Relaxed structures from a DFT study of Cr on Ir's site at the 1/2⟨110⟩ 60° dislocation in Ir (Fm-3m)

They can include metastable forms and reference structures, such as a clean host or a free molecule. Learned potentials proposed many of the starting structures, and made any amorphous part.

The defect in the dipole's cell (CrIr629), relaxed in PBEsol with the first 417 atoms held:
630
Lattice="41.2196 0 -0.6772 1.2199 26.5685 0.7014 0 0 8.1259" pbc="T T T"
Ir 34.02 0.874 -0.262
Ir 29.19 1.041 -0.292
Ir 24.336 1.26 -0.314
Ir 38.848 0.854 -0.192
Ir 35.643 3.057 -0.193
Ir 30.854 3.17 -0.224
Ir 26.027 3.374 -0.24
Ir 32.51 5.323 -0.163
Ir 27.737 5.492 -0.171
Ir 22.82 5.698 -0.175
Ir 40.429 3.069 -0.131
Ir 37.247 5.254 -0.142
Ir 24.94 7.872 -0.109
Ir 20.484 8.04 -0.073
Ir 26.536 10.019 -0.053
Ir 16.011 7.983 0.024
Ir 21.998 10.23 -0.01
Ir 23.564 12.403 0.025
Ir 17.475 10.246 0.074
Ir 19.005 12.484 0.07
Ir 15.953 14.682 0.139
Ir 20.551 14.695 0.09
Ir 22.118 16.889 0.12
Ir 12.946 10.178 0.213
Ir 14.444 12.432 0.158
Ir 11.351 14.57 0.23
Ir 23.715 19.074 0.159
Ir 25.382 21.24 0.206
Ir 11.497 7.925 0.259
Ir 9.859 12.287 0.304
Ir 27.056 23.379 0.269
Ir 28.732 25.497 0.338
Ir 23.893 25.694 0.313
Ir 8.376 9.992 0.387
Ir 5.27 12.09 0.448
Ir 6.76 14.384 0.36
Ir 2.274 7.549 0.544
Ir 6.922 7.704 0.468
Ir 3.773 9.811 0.503
Ir 2.463 0.949 0.604
Ir 3.997 3.19 0.607
Ir 0.762 5.301 0.563
Ir 5.506 5.436 0.586
Ir 7.292 1.122 0.678
Ir 8.803 3.365 0.669
Ir 10.305 5.602 0.677
Ir 12.145 1.304 0.775
Ir 17.028 1.386 0.948
Ir 13.699 3.519 0.879
Ir 21.9 1.357 1.022
Ir 18.641 3.585 1.041
Ir 36.431 0.846 1.119
Ir 31.609 0.943 1.074
Ir 26.766 1.15 1.052
Ir 33.252 3.097 1.143
Ir 28.447 3.265 1.122
Ir 23.597 3.489 1.104
Ir 15.245 5.711 1.092
Ir 38.034 3.048 1.187
Ir 34.88 5.274 1.2
Ir 39.614 5.263 1.228
Ir 30.131 5.398 1.186
Ir 25.317 5.599 1.183
Ir 20.22 5.746 1.175
Ir 27.206 7.746 1.238
Ir 18.258 8.008 1.315
Ir 22.705 7.995 1.259
Ir 24.265 10.141 1.319
Ir 2.131 25.277 1.271
Ir 19.733 10.259 1.379
Ir 21.284 12.469 1.398
Ir 22.851 14.649 1.43
Ir 5.482 23.209 1.39
Ir 6.988 25.452 1.382
Ir 13.752 7.978 1.495
Ir 15.216 10.219 1.49
Ir 16.726 12.467 1.462
Ir 13.652 14.636 1.533
Ir 18.251 14.704 1.465
Ir 24.428 16.827 1.468
Ir 15.171 16.891 1.512
Ir 19.802 16.921 1.481
Ir 12.038 19.034 1.535
Ir 16.707 19.131 1.51
Ir 21.382 19.122 1.511
Ir 8.789 21.141 1.481
Ir 13.537 21.285 1.504
Ir 18.272 21.353 1.531
Ir 10.291 23.387 1.456
Ir 15.081 23.522 1.514
Ir 11.82 25.629 1.454
Ir 12.154 12.372 1.579
Ir 9.054 14.484 1.645
Ir 10.546 16.768 1.584
Ir 7.398 18.868 1.626
Ir 23.007 21.306 1.554
Ir 24.653 23.467 1.613
Ir 19.867 23.557 1.579
Ir 16.652 25.742 1.564
Ir 21.483 25.749 1.647
Ir 9.222 7.81 1.74
Ir 10.664 10.097 1.656
Ir 7.565 12.187 1.735
Ir 5.95 16.577 1.71
Ir 26.309 25.604 1.682
Ir 6.079 9.893 1.807
Ir 0.049 0.886 1.904
Ir 1.602 3.119 1.934
Ir 3.131 5.362 1.928
Ir 4.603 7.618 1.871
Ir 4.875 1.031 1.997
Ir 6.399 3.274 1.99
Ir 7.892 5.521 1.958
Ir 9.719 1.218 2.072
Ir 11.224 3.461 2.081
Ir 14.583 1.353 2.225
Ir 19.468 1.397 2.347
Ir 16.165 3.555 2.34
Ir 12.782 5.647 2.277
Ir 34.02 0.874 2.447
Ir 29.19 1.041 2.416
Ir 24.336 1.26 2.395
Ir 21.138 3.581 2.435
Ir 38.848 0.854 2.517
Ir 35.643 3.057 2.515
Ir 30.854 3.17 2.485
Ir 26.027 3.374 2.469
Ir 32.51 5.323 2.546
Ir 27.737 5.492 2.538
Ir 17.706 5.741 2.507
Ir 22.82 5.698 2.534
Ir 40.429 3.069 2.577
Ir 37.247 5.254 2.567
Ir 24.94 7.872 2.6
Ir 20.484 8.04 2.636
Ir 16.011 7.983 2.732
Ir 26.536 10.019 2.656
Ir 21.998 10.23 2.698
Ir 23.564 12.403 2.733
Ir 4.559 25.355 2.693
Ir 17.475 10.246 2.783
Ir 19.005 12.484 2.778
Ir 15.953 14.682 2.848
Ir 20.551 14.695 2.799
Ir 17.486 16.921 2.847
Ir 22.118 16.889 2.828
Ir 6.395 21.055 2.807
Ir 11.166 21.22 2.848
Ir 7.888 23.301 2.78
Ir 12.688 23.464 2.837
Ir 9.407 25.544 2.772
Ir 12.946 10.178 2.922
Ir 14.444 12.432 2.867
Ir 11.351 14.57 2.938
Ir 12.857 16.839 2.896
Ir 9.711 18.96 2.923
Ir 14.371 19.093 2.871
Ir 19.045 19.142 2.863
Ir 23.715 19.074 2.867
Ir 25.382 21.24 2.915
Ir 15.905 21.333 2.87
Ir 20.639 21.343 2.898
Ir 17.475 23.554 2.904
Ir 14.233 25.7 2.857
Ir 11.497 7.925 2.968
Ir 9.859 12.287 3.013
Ir 8.244 16.68 2.993
Ir 27.056 23.379 2.977
Ir 22.258 23.529 2.953
Ir 28.732 25.497 3.046
Ir 23.893 25.694 3.022
Ir 19.07 25.762 2.969
Ir 8.376 9.992 3.096
Ir 6.76 14.384 3.069
Ir 6.922 7.704 3.177
Ir 3.773 9.811 3.212
Ir 5.27 12.09 3.156
Ir 2.463 0.949 3.312
Ir 3.997 3.19 3.316
Ir 0.762 5.301 3.272
Ir 5.506 5.436 3.295
Ir 2.274 7.549 3.253
Ir 7.292 1.122 3.386
Ir 8.803 3.365 3.377
Ir 10.305 5.602 3.386
Ir 12.145 1.304 3.484
Ir 13.699 3.519 3.587
Ir 17.028 1.386 3.657
Ir 21.9 1.357 3.731
Ir 18.641 3.585 3.749
Ir 36.431 0.846 3.828
Ir 31.609 0.943 3.783
Ir 26.766 1.15 3.761
Ir 28.447 3.265 3.831
Ir 23.597 3.489 3.813
Ir 15.245 5.711 3.801
Ir 38.034 3.048 3.895
Ir 33.252 3.097 3.852
Ir 34.88 5.274 3.908
Ir 39.614 5.263 3.937
Ir 30.131 5.398 3.894
Ir 25.317 5.599 3.892
Ir 20.22 5.746 3.883
Ir 27.206 7.746 3.947
Ir 18.258 8.008 4.023
Ir 22.705 7.995 3.968
Ir 24.265 10.141 4.028
Ir 2.131 25.277 3.98
Ir 19.733 10.259 4.088
Ir 21.284 12.469 4.106
Ir 22.851 14.649 4.139
Ir 5.482 23.209 4.098
Ir 6.988 25.452 4.091
Ir 13.752 7.978 4.203
Ir 15.216 10.219 4.199
Ir 16.726 12.467 4.17
Ir 13.652 14.636 4.241
Ir 18.251 14.704 4.174
Ir 24.428 16.827 4.177
Ir 15.171 16.891 4.221
Ir 19.802 16.921 4.19
Ir 12.038 19.034 4.244
Ir 16.707 19.132 4.218
Ir 21.382 19.122 4.219
Ir 8.789 21.141 4.19
Ir 13.537 21.285 4.213
Ir 18.272 21.353 4.239
Ir 10.291 23.387 4.164
Ir 15.081 23.522 4.222
Ir 11.82 25.629 4.163
Ir 12.154 12.372 4.288
Ir 10.546 16.768 4.292
Ir 7.398 18.868 4.335
Ir 23.007 21.306 4.263
Ir 24.653 23.467 4.322
Ir 19.867 23.557 4.287
Ir 16.652 25.742 4.273
Ir 9.222 7.81 4.449
Ir 10.664 10.097 4.365
Ir 7.565 12.187 4.444
Ir 9.054 14.484 4.353
Ir 5.95 16.577 4.419
Ir 26.309 25.604 4.39
Ir 21.483 25.749 4.355
Ir 6.079 9.893 4.516
Ir 0.049 0.886 4.613
Ir 1.602 3.119 4.642
Ir 3.131 5.362 4.637
Ir 4.603 7.618 4.579
Ir 4.875 1.031 4.705
Ir 6.399 3.274 4.699
Ir 7.892 5.521 4.667
Ir 9.719 1.218 4.78
Ir 11.224 3.461 4.79
Ir 14.583 1.353 4.933
Ir 16.165 3.555 5.048
Ir 12.782 5.647 4.985
Ir 29.19 1.041 5.125
Ir 24.336 1.26 5.103
Ir 19.468 1.397 5.056
Ir 21.138 3.581 5.144
Ir 34.02 0.874 5.156
Ir 38.848 0.854 5.226
Ir 35.643 3.057 5.224
Ir 30.854 3.17 5.194
Ir 26.027 3.374 5.178
Ir 27.737 5.492 5.246
Ir 17.706 5.741 5.216
Ir 22.82 5.698 5.243
Ir 40.429 3.069 5.286
Ir 32.51 5.323 5.254
Ir 37.247 5.254 5.275
Ir 24.94 7.872 5.308
Ir 20.484 8.04 5.344
Ir 16.011 7.983 5.441
Ir 26.536 10.019 5.365
Ir 21.998 10.23 5.407
Ir 23.564 12.403 5.442
Ir 4.559 25.355 5.402
Ir 17.475 10.246 5.492
Ir 19.005 12.484 5.487
Ir 20.551 14.695 5.508
Ir 22.118 16.889 5.537
Ir 6.395 21.055 5.516
Ir 7.888 23.301 5.489
Ir 12.688 23.464 5.546
Ir 9.407 25.544 5.481
Ir 12.946 10.178 5.63
Ir 14.444 12.432 5.576
Ir 11.351 14.57 5.647
Ir 15.953 14.682 5.556
Ir 12.857 16.839 5.605
Ir 17.486 16.921 5.556
Ir 9.711 18.96 5.631
Ir 14.371 19.093 5.58
Ir 19.045 19.142 5.572
Ir 23.715 19.074 5.576
Ir 11.166 21.22 5.557
Ir 25.382 21.24 5.623
Ir 15.905 21.333 5.579
Ir 20.639 21.343 5.607
Ir 17.475 23.554 5.613
Ir 14.233 25.7 5.565
Ir 11.497 7.925 5.676
Ir 9.859 12.287 5.722
Ir 8.244 16.68 5.702
Ir 27.056 23.379 5.686
Ir 22.258 23.529 5.662
Ir 23.893 25.694 5.73
Ir 19.07 25.762 5.678
Ir 8.376 9.992 5.804
Ir 6.76 14.384 5.778
Ir 28.732 25.497 5.755
Ir 6.922 7.704 5.885
Ir 3.773 9.811 5.921
Ir 5.27 12.09 5.865
Ir 2.463 0.949 6.021
Ir 3.997 3.19 6.024
Ir 0.762 5.301 5.981
Ir 5.506 5.436 6.003
Ir 2.274 7.549 5.961
Ir 7.292 1.122 6.095
Ir 8.803 3.365 6.086
Ir 10.305 5.602 6.094
Ir 12.145 1.304 6.192
Ir 13.699 3.519 6.296
Ir 17.028 1.386 6.366
Ir 21.9 1.357 6.439
Ir 36.431 0.846 6.537
Ir 31.609 0.943 6.492
Ir 26.766 1.15 6.47
Ir 28.447 3.265 6.539
Ir 23.597 3.489 6.521
Ir 18.641 3.585 6.458
Ir 15.245 5.711 6.509
Ir 38.034 3.048 6.604
Ir 33.252 3.097 6.561
Ir 34.88 5.274 6.617
Ir 39.614 5.263 6.645
Ir 30.131 5.398 6.603
Ir 25.317 5.599 6.6
Ir 20.22 5.746 6.592
Ir 27.206 7.746 6.655
Ir 18.258 8.008 6.732
Ir 22.705 7.995 6.677
Ir 24.265 10.141 6.737
Ir 2.131 25.277 6.689
Ir 19.733 10.259 6.796
Ir 21.284 12.469 6.815
Ir 22.851 14.649 6.848
Ir 5.482 23.209 6.807
Ir 6.988 25.452 6.799
Ir 13.752 7.978 6.912
Ir 15.216 10.219 6.908
Ir 16.726 12.467 6.879
Ir 18.251 14.704 6.882
Ir 24.428 16.827 6.886
Ir 15.171 16.891 6.929
Ir 19.802 16.921 6.899
Ir 16.707 19.132 6.927
Ir 21.382 19.122 6.928
Ir 8.789 21.141 6.899
Ir 13.537 21.285 6.922
Ir 18.272 21.353 6.948
Ir 10.291 23.387 6.873
Ir 15.081 23.522 6.931
Ir 11.82 25.629 6.871
Ir 12.154 12.372 6.997
Ir 13.652 14.636 6.95
Ir 10.546 16.768 7.001
Ir 7.398 18.868 7.043
Ir 12.038 19.034 6.952
Ir 23.007 21.306 6.971
Ir 24.653 23.467 7.03
Ir 19.867 23.557 6.996
Ir 16.652 25.742 6.982
Ir 10.664 10.097 7.074
Ir 9.054 14.484 7.062
Ir 5.95 16.577 7.128
Ir 26.309 25.604 7.099
Ir 21.483 25.749 7.064
Ir 9.222 7.81 7.158
Ir 6.079 9.893 7.224
Ir 7.565 12.187 7.153
Ir 0.049 0.886 7.322
Ir 3.131 5.362 7.346
Ir 4.603 7.618 7.288
Ir 4.875 1.031 7.414
Ir 1.602 3.119 7.351
Ir 6.399 3.274 7.407
Ir 7.892 5.521 7.376
Ir 9.719 1.218 7.489
Ir 11.224 3.461 7.498
Ir 14.583 1.353 7.642
Ir 12.782 5.647 7.694
Ir 19.468 1.397 7.765
Ir 16.165 3.555 7.757
Ir 21.138 3.581 7.852
Ir 17.706 5.741 7.925
Ir 4.559 25.355 8.11
Ir 6.395 21.055 8.225
Ir 7.888 23.301 8.198
Ir 9.407 25.544 8.19
Ir 12.857 16.839 8.313
Ir 17.486 16.921 8.265
Ir 9.711 18.96 8.34
Ir 14.371 19.093 8.289
Ir 19.045 19.142 8.28
Ir 11.166 21.22 8.266
Ir 15.905 21.333 8.287
Ir 20.639 21.343 8.316
Ir 12.688 23.464 8.254
Ir 17.475 23.554 8.321
Ir 14.233 25.7 8.274
Ir 8.244 16.68 8.411
Ir 22.258 23.529 8.371
Ir 19.07 25.762 8.387
Ir 34.148 7.501 -0.119
Ir 38.821 7.469 -0.115
Ir 29.503 7.643 -0.119
Ir 35.734 9.7 -0.085
Ir 40.365 9.703 -0.111
Ir 31.116 9.813 -0.072
Ir 37.289 11.91 -0.064
Ir 38.82 14.134 -0.053
Ir 40.334 16.379 -0.074
Ir 41.801 18.626 -0.056
Ir 32.692 11.982 -0.032
Ir 28.118 12.183 -0.006
Ir 34.279 14.185 0.005
Ir 29.712 14.351 0.037
Cr 35.827 16.38 0.033
Ir 25.147 14.571 0.064
Ir 31.294 16.508 0.081
Ir 26.729 16.74 0.107
Ir 37.308 18.539 0.086
Ir 32.866 18.651 0.14
Ir 28.343 18.902 0.157
Ir 35.22 20.862 0.218
Ir 30.179 21.047 0.21
Ir 40.234 20.881 0.268
Ir 36.83 23.01 0.337
Ir 31.9 23.157 0.284
Ir 3.662 16.477 0.446
Ir 38.462 25.212 0.425
Ir 33.596 25.279 0.364
Ir 2.168 14.212 0.517
Ir 41.779 23.072 0.462
Ir 0.669 11.954 0.553
Ir 36.483 7.47 1.238
Ir 41.158 7.498 1.235
Ir 31.819 7.559 1.234
Ir 33.422 9.739 1.276
Ir 38.05 9.685 1.258
Ir 28.819 9.905 1.289
Ir 34.994 11.934 1.306
Ir 39.586 11.918 1.266
Ir 30.401 12.074 1.335
Ir 36.536 14.162 1.316
Ir 41.098 14.164 1.257
Ir 38.051 16.347 1.316
Ir 3.973 20.984 1.347
Ir 25.841 12.299 1.363
Ir 31.988 14.241 1.375
Ir 27.432 14.466 1.405
Ir 33.589 16.395 1.384
Ir 39.544 18.615 1.396
Ir 29.017 16.632 1.45
Ir 35.089 18.54 1.451
Ir 30.623 18.782 1.505
Ir 26.038 19 1.513
Ir 37.769 20.85 1.579
Ir 32.642 20.934 1.565
Ir 27.771 21.151 1.564
Ir 29.472 23.273 1.63
Ir 34.344 23.046 1.657
Ir 39.314 23.038 1.736
Ir 36.027 25.218 1.743
Ir 31.161 25.385 1.703
Ir 4.464 14.288 1.795
Ir 40.907 25.24 1.843
Ir 1.46 9.748 1.895
Ir 2.971 12.012 1.86
Ir 1.381 16.411 1.886
Ir 2.837 18.654 1.851
Ir 1.476 20.936 2.419
Ir 34.148 7.5 2.59
Ir 38.82 7.471 2.594
Ir 29.502 7.641 2.589
Ir 35.733 9.696 2.623
Ir 40.366 9.704 2.598
Ir 31.115 9.811 2.636
Ir 37.291 11.903 2.646
Ir 40.335 16.379 2.637
Ir 32.695 11.987 2.675
Ir 28.118 12.182 2.702
Ir 38.815 14.137 2.66
Ir 34.268 14.162 2.712
Ir 29.711 14.35 2.745
Ir 35.825 16.348 2.696
Ir 41.802 18.628 2.652
Ir 3.046 23.114 2.667
Ir 25.146 14.571 2.773
Ir 31.289 16.511 2.791
Ir 26.731 16.74 2.817
Ir 32.869 18.645 2.849
Ir 37.299 18.579 2.798
Ir 28.343 18.903 2.866
Ir 35.232 20.873 2.931
Ir 30.178 21.047 2.918
Ir 40.235 20.879 2.977
Ir 36.836 23.019 3.046
Ir 31.9 23.156 2.993
Ir 5.104 18.754 3.078
Ir 38.464 25.214 3.133
Ir 33.596 25.278 3.073
Ir 2.169 14.211 3.226
Ir 3.659 16.477 3.156
Ir 41.777 23.072 3.171
Ir 0.669 11.953 3.261
Ir 36.483 7.47 3.947
Ir 41.159 7.497 3.943
Ir 31.819 7.558 3.943
Ir 33.421 9.739 3.985
Ir 38.049 9.688 3.967
Ir 28.818 9.905 3.998
Ir 34.994 11.931 4.018
Ir 39.589 11.916 3.974
Ir 30.402 12.074 4.043
Ir 36.542 14.133 4.048
Ir 41.098 14.16 3.964
Ir 25.841 12.3 4.072
Ir 31.99 14.244 4.085
Ir 27.433 14.466 4.114
Ir 33.566 16.403 4.118
Ir 38.07 16.354 4.051
Ir 39.541 18.611 4.104
Ir 3.972 20.984 4.056
Ir 29.021 16.631 4.16
Ir 35.085 18.561 4.178
Ir 30.624 18.785 4.214
Ir 26.037 19.001 4.222
Ir 32.643 20.936 4.274
Ir 37.765 20.856 4.291
Ir 27.771 21.152 4.273
Ir 29.471 23.273 4.339
Ir 34.349 23.045 4.366
Ir 39.313 23.04 4.445
Ir 31.16 25.385 4.411
Ir 4.464 14.287 4.503
Ir 36.027 25.217 4.452
Ir 1.461 9.748 4.604
Ir 2.971 12.011 4.569
Ir 1.377 16.411 4.596
Ir 2.837 18.654 4.559
Ir 40.907 25.24 4.552
Ir 1.475 20.937 5.127
Ir 34.148 7.5 5.299
Ir 38.82 7.472 5.301
Ir 29.502 7.641 5.298
Ir 35.734 9.695 5.333
Ir 40.366 9.704 5.307
Ir 31.115 9.811 5.345
Ir 37.292 11.9 5.35
Ir 40.338 16.379 5.341
Ir 32.695 11.987 5.388
Ir 28.118 12.182 5.41
Ir 38.816 14.139 5.366
Ir 34.267 14.163 5.423
Ir 41.801 18.63 5.362
Ir 3.046 23.114 5.376
Ir 29.711 14.35 5.454
Ir 25.146 14.571 5.481
Ir 35.817 16.359 5.489
Ir 31.291 16.51 5.497
Ir 26.731 16.74 5.523
Ir 37.3 18.582 5.509
Ir 32.872 18.643 5.553
Ir 28.343 18.903 5.574
Ir 35.222 20.866 5.635
Ir 30.179 21.047 5.627
Ir 40.233 20.882 5.684
Ir 31.9 23.156 5.701
Ir 5.104 18.754 5.787
Ir 36.832 23.018 5.755
Ir 38.462 25.212 5.843
Ir 33.596 25.278 5.78
Ir 2.168 14.211 5.934
Ir 3.659 16.477 5.861
Ir 41.777 23.072 5.88
Ir 0.669 11.953 5.971
Ir 36.483 7.47 6.656
Ir 41.158 7.498 6.652
Ir 31.819 7.559 6.652
Ir 33.422 9.739 6.693
Ir 38.05 9.684 6.678
Ir 28.819 9.906 6.707
Ir 34.994 11.935 6.729
Ir 39.587 11.918 6.683
Ir 41.098 14.163 6.673
Ir 30.401 12.074 6.751
Ir 25.841 12.3 6.78
Ir 31.988 14.242 6.796
Ir 36.536 14.157 6.772
Ir 27.432 14.466 6.823
Ir 38.047 16.358 6.787
Ir 39.545 18.619 6.813
Ir 3.973 20.984 6.764
Ir 33.587 16.399 6.855
Ir 29.017 16.632 6.869
Ir 35.09 18.532 6.916
Ir 30.624 18.782 6.921
Ir 26.038 19 6.931
Ir 37.761 20.849 7.002
Ir 32.643 20.935 6.981
Ir 27.771 21.151 6.981
Ir 29.473 23.273 7.047
Ir 34.345 23.047 7.075
Ir 31.161 25.385 7.12
Ir 4.464 14.288 7.212
Ir 39.312 23.037 7.154
Ir 36.027 25.218 7.161
Ir 1.46 9.748 7.312
Ir 2.971 12.012 7.277
Ir 1.382 16.412 7.305
Ir 2.836 18.653 7.268
Ir 40.906 25.239 7.261
Ir 1.475 20.935 7.836
Ir 3.046 23.114 8.084
Ir 5.104 18.755 8.496
